Relaxed point defects in AgZnGaTe3 (Cm)

Each is one defect in a periodic cell, named by the atoms that it adds and removes. Nearby atoms may have rearranged, and its site needn't be the most stable one. Unless it was free, the lattice is the bulk crystal's, which may come from another functional.

Sb in place of one Te atom (Ag16Ga16SbTe47Zn16, charge -1), relaxed in r2SCAN+rVV10:
96
Lattice="5.3606 8.6508 -11.324 -5.3606 8.6508 11.324 11.7948 8.6508 5.6093" pbc="T T T"
Ga 5.951 10.685 -7.552
Te 10.595 12.967 -7.22
Ag 9.893 10.792 -5.672
Ag 9.901 15.137 -5.673
Te 7.168 10.817 -5.2
Zn 6.626 8.653 -3.815
Zn 6.612 12.962 -3.814
Zn 13.865 15.152 -3.812
Te 11.247 15.141 -3.263
Te 4.012 8.647 -3.229
Te 4.009 12.974 -3.227
Ga 10.479 12.978 -1.871
Ga 10.484 17.299 -1.857
Ga 3.246 6.484 -1.833
Ga 3.245 10.808 -1.836
Ga 3.244 15.131 -1.821
Te 7.923 12.979 -1.561
Te 15.168 15.122 -1.569
Te 7.925 17.3 -1.563
Te 15.171 19.479 -1.568
Te 7.918 8.65 -1.543
Ag 0.006 4.314 0.034
Ag 7.22 6.479 -0.005
Ag -0.002 8.651 0.015
Ag 7.221 10.821 -0.004
Ag 0.007 12.988 0.032
Ag 14.462 12.97 -0.031
Ag 7.24 15.137 -0.005
Ag 14.468 17.302 -0.044
Ag 7.24 19.464 -0.007
Ag 14.463 21.632 -0.033
Te 11.732 12.979 0.428
Te 11.739 17.306 0.444
Te 4.496 6.484 0.469
Te 4.497 10.818 0.464
Te 4.525 15.14 0.46
Zn 3.908 4.309 1.849
Zn 3.908 8.655 1.839
Zn 11.162 10.821 1.812
Zn 3.908 12.99 1.848
Zn 11.165 15.14 1.826
Zn 11.164 19.473 1.826
Zn 3.852 17.298 1.87
Sb 1.324 17.299 2.314
Te 1.318 8.648 2.44
Te 8.56 10.809 2.411
Te 8.57 15.136 2.419
Te 8.57 19.46 2.417
Te 1.323 4.309 2.458
Te 1.323 12.988 2.456
Ga 0.572 6.468 3.818
Ga 7.777 8.646 3.806
Ga 0.571 10.829 3.815
Ga 7.795 12.972 3.812
Ga 0.588 15.262 3.77
Ga 7.801 17.297 3.825
Ga 7.795 21.623 3.811
Te 5.216 8.651 4.089
Te 12.472 10.817 4.053
Te 5.234 12.985 4.103
Te 12.479 15.131 4.077
Te 5.251 17.299 4.085
Te 12.479 19.472 4.077
Te 12.473 23.786 4.05
Ag 11.78 8.65 5.612
Ag -2.682 8.651 5.676
Ag 4.541 10.816 5.652
Ag 4.531 15.157 5.655
Te 1.815 6.488 6.13
Te 9.053 8.649 6.085
Te 1.814 10.818 6.127
Te 9.065 12.966 6.105
Te 1.804 15.137 6.123
Te 9.072 17.304 6.113
Te 9.066 21.638 6.103
Zn 1.245 8.655 7.509
Zn 8.51 10.797 7.513
Zn 1.244 12.993 7.508
Zn 8.491 15.135 7.488
Zn 8.489 19.475 7.488
Te -1.355 8.648 8.1
Te 5.89 10.806 8.062
Te -1.355 12.968 8.099
Te 5.888 15.137 8.066
Te 5.886 19.461 8.065
Ga -2.116 10.811 9.508
Ga 5.117 12.968 9.453
Ga 5.114 17.298 9.462
Te 9.804 15.141 9.737
Te 9.803 19.462 9.736
Te 2.56 12.972 9.76
Te 6.373 12.978 11.75
Te -0.835 10.808 11.787
Te 6.383 17.305 11.753
Zn 5.803 15.139 13.133
Te 3.201 15.136 13.734

Sb in place of one Te atom (Ag16Ga16SbTe47Zn16, atomic moments summing to 0.7 μB), relaxed in r2SCAN+rVV10:
96
Lattice="5.3606 8.6508 -11.324 -5.3606 8.6508 11.324 11.7948 8.6508 5.6093" pbc="T T T"
Ga 5.943 10.72 -7.552
Te 10.599 12.97 -7.218
Ag 2.676 8.652 -5.653
Ag 9.903 10.802 -5.664
Ag 9.91 15.138 -5.671
Te 7.176 10.816 -5.203
Zn 6.624 8.652 -3.818
Zn 6.615 12.972 -3.825
Zn 13.873 15.13 -3.808
Te 11.256 15.138 -3.261
Te 4.014 8.648 -3.231
Te 4.015 12.969 -3.233
Ga 10.486 12.977 -1.868
Ga 10.5 17.299 -1.858
Ga 3.25 6.487 -1.835
Ga 3.25 10.807 -1.835
Ga 3.263 15.132 -1.841
Te 7.925 12.979 -1.569
Te 15.164 15.12 -1.561
Te 7.935 17.303 -1.559
Te 15.166 19.483 -1.563
Te 7.921 8.652 -1.546
Ag 0.011 4.326 0.036
Ag 7.232 6.478 -0.008
Ag -0.011 8.651 0.022
Ag 7.231 10.825 -0.007
Ag 0.012 12.975 0.036
Ag 14.46 12.966 -0.033
Ag 7.252 15.139 -0.012
Ag 7.251 19.467 -0.013
Ag 14.461 21.637 -0.033
Te 11.735 12.977 0.437
Te 4.534 15.131 0.449
Te 11.749 17.302 0.444
Te 4.508 6.489 0.465
Te 4.507 10.819 0.466
Zn 3.917 4.325 1.849
Zn 3.928 8.655 1.84
Zn 11.165 10.815 1.815
Zn 3.913 12.986 1.849
Zn 11.174 15.143 1.828
Zn 3.882 17.301 1.809
Zn 11.176 19.464 1.829
Sb 1.33 17.3 2.346
Te 1.334 8.651 2.434
Te 8.567 10.812 2.41
Te 8.571 15.137 2.411
Te 8.572 19.461 2.411
Te 1.329 4.322 2.455
Te 1.327 12.979 2.457
Ga 0.577 6.481 3.817
Ga 7.807 8.648 3.803
Ga 0.576 10.82 3.817
Ga 7.798 12.975 3.812
Ga 0.579 15.231 3.774
Ga 7.783 17.299 3.796
Ga 7.8 21.622 3.81
Te 5.242 8.651 4.1
Te 12.491 10.822 4.07
Te 5.237 12.985 4.105
Te 12.483 15.139 4.081
Te 5.212 17.301 4.08
Te 12.484 19.464 4.082
Te 12.491 23.782 4.071
Ag 11.793 8.652 5.6
Ag -2.682 8.653 5.671
Ag 4.549 10.815 5.652
Ag 4.541 15.151 5.662
Te 1.826 6.491 6.124
Te 9.075 8.644 6.112
Te 1.825 10.814 6.124
Te 9.073 12.967 6.103
Te 1.814 15.139 6.121
Te 9.056 17.3 6.092
Te 9.074 21.628 6.1
Zn 1.264 8.653 7.508
Zn 8.515 10.807 7.515
Zn 1.249 12.985 7.499
Zn 8.504 15.134 7.487
Zn 8.501 19.465 7.486
Te -1.339 8.647 8.085
Te 5.896 10.807 8.061
Te -1.347 12.977 8.09
Te 5.897 15.137 8.066
Te 5.896 19.463 8.066
Ga -2.096 10.814 9.483
Ga 5.126 12.97 9.454
Ga 5.118 17.299 9.455
Te 9.809 15.143 9.739
Te 9.808 19.462 9.737
Te 2.565 12.975 9.753
Te -0.828 10.823 11.776
Te 6.376 12.978 11.761
Te 6.389 17.304 11.756
Zn 5.806 15.143 13.137
Te 3.209 15.137 13.733
